Relaxed structures from a DFT study of B on Si's site next to interstitial H in SiC (P63mc)

They can include metastable forms and reference structures, such as a clean host or a free molecule. Learned potentials proposed many of the starting structures, and made any amorphous part.

A periodic cell (BC200HSi199), relaxed in DD-r2SCAN (15.1% exact exchange):
401
Lattice="15.3472 0 0 -7.6736 13.2911 0 0 0 20.0951" pbc="T T T"
Si 12.277 -0.001 0
Si -1.534 2.658 0.001
Si 1.539 2.655 0
Si 7.669 2.655 0
Si 10.741 2.658 0.001
Si -3.07 5.318 0.001
Si 0 5.317 0
Si 3.07 5.316 -0.002
Si 6.138 5.316 -0.002
Si 9.207 5.317 0
Si -4.604 7.98 0
Si -1.536 7.98 0
Si 1.534 7.975 -0.002
Si 4.604 7.975 -0.001
Si 7.674 7.975 -0.002
Si 3.069 10.633 -0.002
Si 6.139 10.633 -0.002
Si -7.669 13.289 0
Si 1.529 13.289 0
C 12.277 -0.001 1.884
C 1.553 2.635 1.884
C 7.655 2.635 1.884
C -1.531 2.656 1.885
C 4.604 2.658 1.877
C 10.739 2.656 1.885
C -3.07 5.321 1.885
C 0.001 5.317 1.884
C 3.07 5.315 1.882
C 6.138 5.315 1.882
C 9.207 5.317 1.884
C -4.593 8.003 1.884
C -1.546 8.003 1.884
C 1.533 7.977 1.882
C 4.604 7.975 1.883
C 7.675 7.977 1.882
C -6.139 10.633 1.877
C -0.001 10.633 1.877
C 3.067 10.633 1.882
C 6.141 10.633 1.882
C -3.07 10.767 1.858
C -4.489 13.225 1.858
C -1.651 13.225 1.858
C -7.644 13.287 1.884
C 1.505 13.287 1.884
B -3.07 12.405 1.997
Si 3.104 1.728 2.5
Si 6.104 1.728 2.5
Si 0.009 1.767 2.51
Si 9.199 1.767 2.51
Si 12.277 1.772 2.512
Si -1.534 4.431 2.512
Si 1.541 4.42 2.511
Si 4.604 4.426 2.51
Si 7.667 4.42 2.511
Si 10.742 4.431 2.512
Si -3.07 7.1 2.51
Si -0.006 7.1 2.511
Si 3.068 7.088 2.511
Si 6.14 7.088 2.511
Si 9.214 7.1 2.511
Si 1.531 9.749 2.51
Si 4.604 9.749 2.511
Si 7.677 9.749 2.51
Si -4.584 9.799 2.5
Si -1.556 9.799 2.5
Si -6.084 12.397 2.5
Si -0.056 12.397 2.5
Si 3.057 12.405 2.511
Si 6.151 12.405 2.511
H -3.07 12.404 3.563
C 0.001 1.772 4.401
C 3.072 1.76 4.4
C 6.135 1.76 4.4
C 9.207 1.772 4.401
C 12.277 1.772 4.402
C -1.535 4.431 4.402
C 1.536 4.428 4.401
C 4.604 4.426 4.401
C 7.672 4.428 4.401
C 10.743 4.431 4.402
C -3.07 7.09 4.401
C -0.002 7.091 4.401
C 3.068 7.088 4.401
C 6.139 7.088 4.401
C 9.21 7.091 4.401
C 1.53 9.749 4.401
C 4.604 9.748 4.401
C 7.678 9.749 4.401
C -4.595 9.756 4.4
C -1.544 9.756 4.4
C -6.127 12.409 4.4
C -0.013 12.409 4.4
C 3.066 12.406 4.401
C 6.142 12.406 4.401
C -3.07 12.405 4.645
Si 0.004 0 5.019
Si 9.204 0 5.019
Si 12.277 0 5.02
Si -1.534 2.658 5.022
Si 1.537 2.655 5.019
Si 4.604 2.652 5.022
Si 7.671 2.655 5.019
Si 10.742 2.658 5.022
Si -3.07 5.317 5.022
Si 0 5.317 5.02
Si 3.07 5.315 5.022
Si 6.138 5.315 5.022
Si 9.208 5.317 5.02
Si -4.603 7.978 5.019
Si -1.537 7.978 5.019
Si 1.533 7.976 5.022
Si 4.604 7.975 5.021
Si 7.675 7.976 5.022
Si -6.133 10.636 5.022
Si -0.006 10.636 5.022
Si 3.067 10.634 5.022
Si 6.14 10.634 5.022
Si 3.046 0.013 5.081
Si 6.161 0.013 5.081
Si -3.07 10.607 5.081
C 0.001 0 6.907
C 6.151 0.007 6.95
C 9.207 0 6.907
C 12.277 0 6.905
C -1.535 2.658 6.906
C 1.535 2.658 6.907
C 4.604 2.656 6.909
C 7.673 2.658 6.907
C 10.743 2.658 6.906
C -3.07 5.317 6.906
C 0 5.317 6.905
C 3.069 5.316 6.906
C 6.138 5.316 6.906
C 9.208 5.317 6.905
C -4.604 7.975 6.907
C -1.536 7.975 6.907
C 1.534 7.975 6.906
C 4.604 7.975 6.906
C 7.674 7.975 6.906
C -6.137 10.634 6.909
C -0.002 10.634 6.909
C 3.069 10.633 6.906
C 6.139 10.633 6.906
C 3.056 0.007 6.95
C -3.07 10.618 6.95
Si 10.743 0.886 7.534
Si 13.812 0.886 7.534
Si 0 3.545 7.534
Si 3.069 3.544 7.536
Si 6.139 3.544 7.536
Si 9.208 3.545 7.534
Si 12.277 3.544 7.534
Si -1.534 6.202 7.534
Si 1.535 6.203 7.534
Si 4.604 6.203 7.535
Si 7.673 6.203 7.534
Si 10.742 6.202 7.534
Si -0.001 8.861 7.536
Si 3.069 8.861 7.535
Si 6.139 8.861 7.535
Si 9.209 8.861 7.536
Si 1.534 11.52 7.536
Si 4.604 11.519 7.534
Si 7.673 11.52 7.536
Si 1.526 0.891 7.555
Si 4.604 0.89 7.555
Si 7.682 0.891 7.555
Si -3.07 8.851 7.555
Si -4.608 11.517 7.555
Si -1.532 11.517 7.555
C 1.529 0.89 9.439
C 4.604 0.888 9.439
C 7.679 0.89 9.439
C 10.744 0.886 9.425
C 13.811 0.886 9.425
C -0.001 3.545 9.425
C 3.069 3.544 9.427
C 6.139 3.544 9.427
C 9.208 3.545 9.425
C 12.277 3.544 9.425
C -1.535 6.202 9.425
C 1.534 6.203 9.425
C 4.604 6.203 9.425
C 7.673 6.203 9.425
C 10.742 6.202 9.425
C -3.07 8.854 9.439
C -0.001 8.861 9.427
C 3.069 8.861 9.425
C 6.139 8.861 9.425
C 9.208 8.861 9.427
C -4.606 11.518 9.439
C -1.534 11.518 9.439
C 1.534 11.52 9.427
C 4.604 11.519 9.425
C 7.673 11.52 9.427
Si 12.277 0 10.046
Si -1.535 2.659 10.046
Si 10.743 2.659 10.046
Si -3.07 5.316 10.046
Si 0 5.317 10.046
Si 3.069 5.317 10.046
Si 6.139 5.317 10.046
Si 9.208 5.317 10.046
Si 1.535 7.974 10.046
Si 4.604 7.975 10.046
Si 7.673 7.974 10.046
Si 3.07 10.633 10.046
Si 6.138 10.633 10.046
Si 3.067 0.002 10.054
Si 6.141 0.002 10.054
Si 9.211 0 10.051
Si 15.344 0 10.051
Si 1.533 2.661 10.051
Si 4.604 2.661 10.051
Si 7.675 2.661 10.051
Si -1.534 7.972 10.051
Si 10.741 7.972 10.051
Si -3.07 10.63 10.054
Si 0.002 10.632 10.051
Si 9.206 10.632 10.051
C 3.068 0.001 11.935
C 6.14 0.001 11.935
C 9.21 0 11.934
C 12.277 0 11.931
C 15.345 0 11.934
C -1.535 2.659 11.931
C 1.534 2.66 11.934
C 4.604 2.66 11.933
C 7.674 2.66 11.934
C 10.743 2.659 11.931
C -3.07 5.316 11.931
C 0 5.317 11.931
C 3.069 5.317 11.93
C 6.139 5.317 11.93
C 9.208 5.317 11.931
C -1.534 7.973 11.934
C 1.535 7.974 11.93
C 4.604 7.975 11.93
C 7.673 7.974 11.93
C 10.741 7.973 11.934
C -3.07 10.632 11.935
C 0.002 10.632 11.933
C 3.07 10.633 11.93
C 6.138 10.633 11.93
C 9.206 10.632 11.933
Si -0.001 1.773 12.56
Si 3.069 1.774 12.56
Si 6.139 1.774 12.56
Si 9.209 1.773 12.56
Si 12.277 1.772 12.56
Si -1.535 4.431 12.56
Si 1.534 4.432 12.561
Si 4.604 4.433 12.559
Si 7.673 4.432 12.561
Si 10.743 4.431 12.56
Si -3.07 7.088 12.56
Si 0.001 7.088 12.561
Si 3.069 7.089 12.559
Si 6.138 7.089 12.559
Si 9.207 7.088 12.561
Si -4.606 9.746 12.56
Si -1.534 9.746 12.56
Si 1.536 9.746 12.559
Si 4.604 9.747 12.559
Si 7.672 9.746 12.559
Si -6.141 12.405 12.56
Si -3.07 12.405 12.56
Si 0.002 12.405 12.56
Si 3.07 12.405 12.561
Si 6.137 12.405 12.561
C 3.069 1.774 14.448
C 6.139 1.774 14.448
C 4.604 4.433 14.448
C 3.069 7.089 14.449
C 6.138 7.089 14.449
C -4.606 9.746 14.448
C -1.534 9.746 14.448
C 1.537 9.746 14.448
C 4.604 9.747 14.449
C 7.671 9.746 14.448
C -6.141 12.405 14.448
C -3.07 12.405 14.447
C 0.001 12.405 14.448
C -0.001 1.773 14.45
C 9.209 1.773 14.45
C 12.277 1.772 14.451
C -1.535 4.431 14.451
C 1.534 4.432 14.45
C 7.673 4.432 14.45
C 10.743 4.431 14.451
C -3.07 7.088 14.45
C 0.001 7.088 14.45
C 9.207 7.088 14.45
C 3.07 12.405 14.45
C 6.138 12.405 14.45
Si -0.001 0 15.07
Si 3.068 0.001 15.064
Si 6.14 0.001 15.064
Si 9.209 0 15.07
Si 12.277 0 15.072
Si -1.535 2.658 15.072
Si 1.534 2.659 15.07
Si 4.604 2.661 15.066
Si 7.674 2.659 15.07
Si 10.743 2.658 15.072
Si -3.07 5.316 15.072
Si 0 5.317 15.072
Si 3.069 5.318 15.07
Si 6.138 5.318 15.07
Si 9.208 5.317 15.072
Si -4.605 7.974 15.07
Si -1.535 7.974 15.07
Si 1.535 7.974 15.07
Si 4.604 7.975 15.07
Si 7.672 7.974 15.07
Si -3.07 10.632 15.064
Si 0.002 10.632 15.066
Si 3.07 10.632 15.07
Si 6.138 10.632 15.07
Si 9.206 10.632 15.066
C 3.068 0.001 16.944
C 6.14 0.001 16.944
C 4.604 2.662 16.947
C -3.07 10.632 16.944
C 0.003 10.631 16.947
C 9.205 10.631 16.947
C -0.001 0 16.954
C 9.208 0 16.954
C 12.277 0 16.956
C -1.535 2.658 16.957
C 1.534 2.659 16.954
C 7.673 2.659 16.954
C 10.743 2.658 16.957
C -3.07 5.317 16.957
C -0.001 5.317 16.956
C 3.069 5.317 16.954
C 6.139 5.317 16.954
C 9.208 5.317 16.956
C -4.605 7.975 16.954
C -1.535 7.975 16.954
C 1.535 7.974 16.954
C 4.604 7.975 16.954
C 7.673 7.974 16.954
C 3.07 10.633 16.954
C 6.138 10.633 16.954
Si 1.535 0.886 17.577
Si 4.604 0.889 17.566
Si 7.673 0.886 17.577
Si 10.742 0.886 17.585
Si 13.813 0.886 17.585
Si 0 3.544 17.585
Si 3.069 3.545 17.58
Si 6.138 3.545 17.58
Si 9.207 3.544 17.585
Si 12.277 3.545 17.586
Si -1.535 6.203 17.585
Si 1.535 6.203 17.583
Si 4.604 6.203 17.583
Si 7.673 6.203 17.583
Si 10.743 6.203 17.585
Si -3.07 8.862 17.577
Si 0 8.861 17.58
Si 3.069 8.861 17.583
Si 6.138 8.861 17.583
Si 9.207 8.861 17.58
Si -4.607 11.518 17.566
Si -1.532 11.518 17.566
Si 1.535 11.519 17.58
Si 4.604 11.519 17.583
Si 7.673 11.519 17.58
C 4.604 0.89 19.446
C -4.608 11.517 19.446
C -1.532 11.517 19.446
C 1.537 0.885 19.469
C 7.671 0.885 19.469
C 10.741 0.885 19.476
C 13.814 0.885 19.476
C 0.002 3.543 19.476
C 3.07 3.545 19.47
C 6.138 3.545 19.47
C 9.206 3.543 19.476
C 12.277 3.545 19.476
C -1.535 6.205 19.476
C 1.535 6.203 19.473
C 4.604 6.203 19.473
C 7.673 6.203 19.473
C 10.743 6.205 19.476
C -3.07 8.864 19.469
C 0 8.861 19.47
C 3.069 8.861 19.473
C 6.139 8.861 19.473
C 9.208 8.861 19.47
C 1.534 11.519 19.47
C 4.604 11.519 19.473
C 7.674 11.519 19.47
Si 4.604 2.657 20.086
Si -6.138 10.634 20.086
Si -3.07 10.64 20.064
Si -0.002 10.634 20.086
Si -4.598 13.288 20.064
Si -1.541 13.288 20.064

A periodic cell (BC200HSi199, charge -1, net moment 1 μB), relaxed in DD-r2SCAN (15.1% exact exchange):
401
Lattice="15.3472 0 0 -7.6736 13.2911 0 0 0 20.0951" pbc="T T T"
Si 0.013 0.001 -0.001
Si 9.194 0.001 -0.001
Si 12.277 0 0.001
Si 1.541 2.646 -0.001
Si 7.667 2.646 -0.001
Si -1.533 2.657 0.001
Si 10.74 2.657 0.001
Si -3.07 5.32 0.001
Si 0 5.317 0.001
Si 3.069 5.314 -0.001
Si 6.139 5.314 -0.001
Si 9.208 5.317 0.001
Si -4.597 7.987 -0.001
Si -1.543 7.987 -0.001
Si 1.531 7.976 -0.001
Si 4.604 7.975 -0.001
Si 7.676 7.976 -0.001
Si 3.066 10.635 -0.001
Si 6.141 10.635 -0.001
B -3.07 12.405 1.837
C 1.551 2.638 1.884
C 7.657 2.638 1.884
C -1.532 2.656 1.885
C 4.604 2.653 1.88
C 10.739 2.656 1.885
C -3.07 5.321 1.885
C 0.001 5.318 1.885
C 3.07 5.314 1.883
C 6.137 5.314 1.883
C 9.206 5.318 1.885
C -4.595 7.999 1.884
C -1.545 7.999 1.884
C 1.533 7.978 1.883
C 4.604 7.975 1.884
C 7.674 7.978 1.883
C -6.135 10.636 1.88
C -0.005 10.636 1.88
C 3.066 10.633 1.883
C 6.141 10.633 1.883
C -3.07 10.737 1.856
C -4.515 13.24 1.856
C -1.625 13.24 1.856
C -7.648 13.288 1.884
C 1.508 13.288 1.884
C 4.604 13.29 1.885
Si 3.098 1.717 2.5
Si 6.109 1.717 2.5
Si 0.012 1.766 2.508
Si 9.196 1.766 2.508
Si 12.277 1.772 2.51
Si -1.535 4.431 2.51
Si 1.54 4.418 2.508
Si 4.604 4.42 2.509
Si 7.667 4.418 2.508
Si 10.742 4.431 2.51
Si -3.07 7.103 2.508
Si -0.008 7.101 2.508
Si 3.067 7.088 2.51
Si 6.14 7.088 2.51
Si 9.216 7.101 2.508
Si 4.604 9.75 2.51
Si -4.571 9.8 2.5
Si -1.569 9.8 2.5
Si 1.525 9.753 2.509
Si 7.683 9.753 2.509
Si -6.077 12.408 2.5
Si -0.063 12.408 2.5
Si 3.055 12.406 2.508
Si 6.152 12.406 2.508
H -3.07 12.406 3.549
C 0.001 1.772 4.401
C 3.073 1.762 4.406
C 6.134 1.762 4.406
C 9.206 1.772 4.401
C 12.277 1.773 4.402
C -1.535 4.431 4.402
C 1.535 4.428 4.401
C 4.604 4.427 4.402
C 7.672 4.428 4.401
C 10.743 4.431 4.402
C -3.07 7.091 4.401
C -0.002 7.091 4.401
C 3.068 7.089 4.402
C 6.139 7.088 4.402
C 9.21 7.091 4.401
C 1.531 9.749 4.402
C 4.604 9.748 4.402
C 7.677 9.749 4.402
C -4.598 9.756 4.406
C -1.542 9.756 4.406
C -6.129 12.407 4.406
C -0.011 12.407 4.406
C 3.066 12.406 4.401
C 6.141 12.406 4.401
C -3.07 12.405 4.634
Si 12.277 0 5.018
Si -1.533 2.658 5.019
Si 1.539 2.654 5.018
Si 4.604 2.65 5.022
Si 7.668 2.654 5.018
Si 10.741 2.658 5.019
Si -3.07 5.319 5.019
Si 0 5.317 5.018
Si 3.07 5.314 5.019
Si 6.138 5.314 5.019
Si 9.207 5.317 5.018
Si -4.603 7.982 5.018
Si -1.537 7.982 5.018
Si 1.532 7.977 5.019
Si 4.604 7.975 5.02
Si 7.675 7.977 5.019
Si -6.132 10.637 5.022
Si -0.008 10.637 5.022
Si 3.066 10.634 5.019
Si 6.141 10.634 5.019
Si -7.667 13.29 5.018
Si 1.527 13.29 5.018
Si 3.056 0.008 5.075
Si 6.152 0.008 5.075
Si -3.07 10.618 5.075
C 0 0.001 6.909
C 9.208 0.001 6.909
C 12.277 0 6.905
C -1.535 2.659 6.906
C 1.534 2.658 6.909
C 4.604 2.657 6.912
C 7.674 2.658 6.909
C 10.742 2.659 6.906
C -3.07 5.317 6.906
C 0 5.317 6.905
C 3.069 5.316 6.906
C 6.138 5.316 6.906
C 9.208 5.317 6.905
C -4.604 7.975 6.909
C -1.536 7.975 6.909
C 1.534 7.975 6.906
C 4.604 7.975 6.906
C 7.674 7.975 6.906
C -6.138 10.634 6.912
C -0.002 10.634 6.912
C 3.068 10.634 6.906
C 6.139 10.634 6.906
C 3.055 0.008 6.951
C 6.152 0.008 6.951
C -3.07 10.618 6.951
Si 10.743 0.886 7.533
Si 13.812 0.886 7.533
Si 0 3.545 7.533
Si 3.069 3.544 7.535
Si 6.139 3.544 7.535
Si 9.207 3.545 7.533
Si 12.277 3.545 7.533
Si -1.535 6.203 7.533
Si 1.534 6.203 7.533
Si 4.604 6.202 7.533
Si 7.673 6.203 7.533
Si 10.742 6.203 7.533
Si -0.002 8.861 7.535
Si 3.068 8.861 7.533
Si 6.139 8.861 7.533
Si 9.209 8.861 7.535
Si 1.533 11.52 7.535
Si 4.604 11.519 7.533
Si 7.674 11.52 7.535
Si 1.527 0.891 7.553
Si 4.604 0.889 7.553
Si 7.681 0.891 7.553
Si -3.07 8.852 7.553
Si -4.607 11.518 7.553
Si -1.533 11.518 7.553
C 1.528 0.89 9.439
C 4.604 0.888 9.44
C 7.679 0.89 9.439
C 10.744 0.887 9.426
C 13.811 0.887 9.426
C -0.001 3.545 9.426
C 3.068 3.545 9.428
C 6.139 3.545 9.428
C 9.209 3.545 9.426
C 12.277 3.545 9.425
C -1.535 6.202 9.426
C 1.534 6.203 9.425
C 4.604 6.203 9.425
C 7.673 6.203 9.425
C 10.742 6.202 9.426
C -3.07 8.854 9.439
C -0.001 8.86 9.428
C 3.069 8.861 9.425
C 6.138 8.861 9.425
C 9.208 8.86 9.428
C -4.606 11.518 9.44
C -1.534 11.518 9.44
C 1.535 11.52 9.428
C 4.604 11.52 9.425
C 7.673 11.52 9.428
Si 12.277 0.001 10.046
Si -1.536 2.659 10.046
Si 10.743 2.659 10.046
Si -3.07 5.316 10.046
Si -0.001 5.317 10.046
Si 3.068 5.317 10.046
Si 6.139 5.317 10.046
Si 9.208 5.317 10.046
Si 1.534 7.975 10.046
Si 4.604 7.975 10.045
Si 7.673 7.975 10.046
Si 3.069 10.634 10.046
Si 6.138 10.634 10.046
Si 3.066 0.002 10.053
Si 6.141 0.002 10.053
Si 9.211 0.001 10.051
Si 15.344 0.001 10.051
Si 1.532 2.661 10.051
Si 4.604 2.66 10.051
Si 7.675 2.661 10.051
Si -1.534 7.972 10.051
Si 10.741 7.972 10.051
Si -3.07 10.63 10.053
Si 0.001 10.632 10.051
Si 9.206 10.632 10.051
C 3.068 0.001 11.935
C 6.14 0.001 11.935
C 9.21 0 11.934
C 12.277 0 11.931
C 15.344 0 11.934
C -1.536 2.659 11.931
C 1.533 2.661 11.934
C 4.604 2.661 11.933
C 7.674 2.661 11.934
C 10.743 2.659 11.931
C -3.07 5.316 11.931
C -0.001 5.317 11.931
C 3.069 5.318 11.93
C 6.139 5.318 11.93
C 9.208 5.317 11.931
C -1.534 7.973 11.934
C 1.535 7.974 11.93
C 4.604 7.975 11.93
C 7.673 7.974 11.93
C 10.741 7.973 11.934
C -3.07 10.632 11.935
C 0.001 10.632 11.933
C 3.07 10.633 11.93
C 6.137 10.633 11.93
C 9.206 10.632 11.933
Si -0.001 1.773 12.561
Si 3.068 1.774 12.561
Si 6.139 1.774 12.561
Si 9.208 1.773 12.561
Si 12.277 1.772 12.561
Si -1.535 4.431 12.561
Si 1.534 4.432 12.561
Si 4.604 4.433 12.559
Si 7.673 4.432 12.561
Si 10.742 4.431 12.561
Si -3.07 7.088 12.561
Si 0 7.088 12.561
Si 3.069 7.089 12.559
Si 6.138 7.089 12.559
Si 9.207 7.088 12.561
Si -4.606 9.746 12.561
Si -1.534 9.746 12.561
Si 1.536 9.746 12.559
Si 4.604 9.747 12.559
Si 7.671 9.746 12.559
Si -6.141 12.405 12.561
Si -3.07 12.405 12.561
Si 0.001 12.405 12.561
Si 3.07 12.405 12.561
Si 6.137 12.405 12.561
C -0.001 1.773 14.45
C 3.069 1.774 14.447
C 6.139 1.774 14.447
C 9.208 1.773 14.45
C 1.534 4.432 14.45
C 4.604 4.434 14.447
C 7.673 4.432 14.45
C -3.07 7.088 14.45
C 0.001 7.088 14.45
C 3.069 7.089 14.449
C 6.138 7.089 14.449
C 9.207 7.088 14.45
C -4.606 9.746 14.447
C -1.534 9.746 14.447
C 1.537 9.746 14.447
C 4.604 9.747 14.449
C 7.67 9.746 14.447
C -6.141 12.405 14.447
C -3.07 12.405 14.445
C 0.001 12.405 14.447
C 3.07 12.405 14.45
C 6.137 12.405 14.45
C 12.277 1.773 14.451
C -1.535 4.431 14.451
C 10.743 4.431 14.451
Si -0.001 0 15.072
Si 3.068 0.001 15.067
Si 6.139 0.001 15.067
Si 9.208 0 15.072
Si 12.277 0 15.074
Si -1.535 2.658 15.074
Si 1.535 2.659 15.072
Si 4.604 2.662 15.067
Si 7.673 2.659 15.072
Si 10.742 2.658 15.074
Si -3.07 5.317 15.074
Si 0 5.317 15.074
Si 3.069 5.318 15.072
Si 6.138 5.318 15.072
Si 9.208 5.317 15.074
Si -4.605 7.975 15.072
Si -1.535 7.975 15.072
Si 1.535 7.975 15.072
Si 4.604 7.975 15.072
Si 7.672 7.975 15.072
Si -3.07 10.633 15.067
Si 0.002 10.632 15.067
Si 3.069 10.633 15.072
Si 6.138 10.633 15.072
Si 9.205 10.632 15.067
C 3.068 0.001 16.942
C 6.139 0.001 16.942
C 4.604 2.664 16.943
C -3.07 10.632 16.942
C 0.004 10.631 16.943
C 9.204 10.631 16.943
C -0.001 0 16.952
C 9.208 0 16.952
C 12.277 0.001 16.957
C -1.535 2.658 16.957
C 1.534 2.659 16.952
C 7.673 2.659 16.952
C 10.742 2.658 16.957
C -3.07 5.317 16.957
C -0.001 5.317 16.957
C 3.069 5.318 16.954
C 6.138 5.318 16.954
C 9.208 5.317 16.957
C -4.605 7.975 16.952
C -1.535 7.975 16.952
C 1.535 7.975 16.954
C 4.604 7.975 16.954
C 7.672 7.975 16.954
C 3.07 10.633 16.954
C 6.138 10.633 16.954
Si 1.536 0.885 17.584
Si 4.604 0.89 17.571
Si 7.671 0.885 17.584
Si 10.741 0.885 17.587
Si 13.814 0.885 17.587
Si 0.002 3.544 17.587
Si 3.07 3.544 17.583
Si 6.137 3.544 17.583
Si 9.206 3.544 17.587
Si 12.277 3.545 17.587
Si -1.535 6.205 17.587
Si 1.534 6.203 17.585
Si 4.604 6.203 17.585
Si 7.673 6.203 17.585
Si 10.742 6.205 17.587
Si -3.07 8.864 17.584
Si -0.001 8.862 17.583
Si 3.069 8.861 17.585
Si 6.139 8.861 17.585
Si 9.208 8.862 17.583
Si -4.608 11.517 17.571
Si -1.532 11.517 17.571
Si 1.533 11.519 17.583
Si 4.604 11.519 17.585
Si 7.674 11.519 17.583
C 4.604 0.902 19.439
C -4.618 11.512 19.439
C -1.522 11.512 19.439
C 1.541 0.883 19.464
C 7.667 0.883 19.464
C 10.74 0.884 19.476
C 13.815 0.884 19.476
C 0.003 3.543 19.476
C 3.069 3.545 19.471
C 6.138 3.545 19.471
C 9.205 3.543 19.476
C 12.277 3.545 19.476
C -1.535 6.206 19.476
C 1.535 6.203 19.474
C 4.604 6.203 19.473
C 7.672 6.203 19.474
C 10.742 6.206 19.476
C -3.07 8.869 19.464
C 0 8.861 19.471
C 3.069 8.861 19.473
C 6.138 8.861 19.473
C 9.207 8.861 19.471
C 1.535 11.519 19.471
C 4.604 11.519 19.474
C 7.673 11.519 19.471
Si 4.604 2.652 20.088
Si -6.134 10.637 20.088
Si -0.006 10.637 20.088
Si -3.07 10.673 20.089
Si -4.57 13.272 20.089
Si -1.57 13.272 20.089
